Relaxed crystal structures

NaTmTe2 (R-3m), relaxed in r2SCAN:
{"group": "R-3m", "cell": {"a": 4.368, "c": 22.424}, "sites": [["Na", "3a", 0, 0, 0], ["Tm", "3b", 0, 0, 0.5], ["Te", "6c", 0, 0, 0.2435]]}

NaIrTe2 (R-3m), relaxed in r2SCAN:
{"group": "R-3m", "cell": {"a": 4.053, "c": 21.497}, "sites": [["Na", "3a", 0, 0, 0], ["Ir", "3b", 0, 0, 0.5], ["Te", "6c", 0, 0, 0.2282]]}

LiIrTe2 (R-3m), relaxed in r2SCAN:
{"group": "R-3m", "cell": {"a": 4.022, "c": 20.014}, "sites": [["Li", "3a", 0, 0, 0], ["Ir", "3b", 0, 0, 0.5], ["Te", "6c", 0, 0, 0.234]]}

NaHfTe2 (R-3m), relaxed in r2SCAN:
{"group": "R-3m", "cell": {"a": 4.07, "c": 23.098}, "sites": [["Na", "3a", 0, 0, 0], ["Hf", "3b", 0, 0, 0.5], ["Te", "6c", 0, 0, 0.2413]]}

NaPt2Te (R-3m), relaxed in r2SCAN:
{"group": "R-3m", "cell": {"a": 4.629, "c": 15.064}, "sites": [["Na", "3a", 0, 0, 0], ["Te", "3b", 0, 0, 0.5], ["Pt", "6c", 0, 0, 0.1924]]}

NaRhTe2 (R-3m), relaxed in r2SCAN:
{"group": "R-3m", "cell": {"a": 4.043, "c": 21.49}, "sites": [["Na", "3a", 0, 0, 0], ["Rh", "3b", 0, 0, 0.5], ["Te", "6c", 0, 0, 0.2288]]}

NaPtTe2 (R-3m), relaxed in r2SCAN:
{"group": "R-3m", "cell": {"a": 4.05, "c": 22.238}, "sites": [["Na", "3a", 0, 0, 0], ["Pt", "3b", 0, 0, 0.5], ["Te", "6c", 0, 0, 0.2306]]}

KTaTe2 (R-3m), relaxed in r2SCAN:
{"group": "R-3m", "cell": {"a": 3.994, "c": 25.212}, "sites": [["K", "3a", 0, 0, 0], ["Ta", "3b", 0, 0, 0.5], ["Te", "6c", 0, 0, 0.2321]]}

KRhTe2 (P-3m1), relaxed in r2SCAN:
{"group": "P-3m1", "cell": {"a": 4.095, "c": 7.776}, "sites": [["K", "1b", 0, 0, 0.5], ["Rh", "1a", 0, 0, 0], ["Te", "2d", "1/3", "2/3", 0.1676]]}

KRhTe2 (R3m), relaxed in r2SCAN:
{"group": "R3m", "cell": {"a": 4.096, "c": 23.348}, "sites": [["K", "3a", 0, 0, 0.1667], ["Rh", "3a", 0, 0, -0.0005], ["Te", "3a", 0, 0, 0.3886], ["Te", "3a", 0, 0, 0.6104]]}
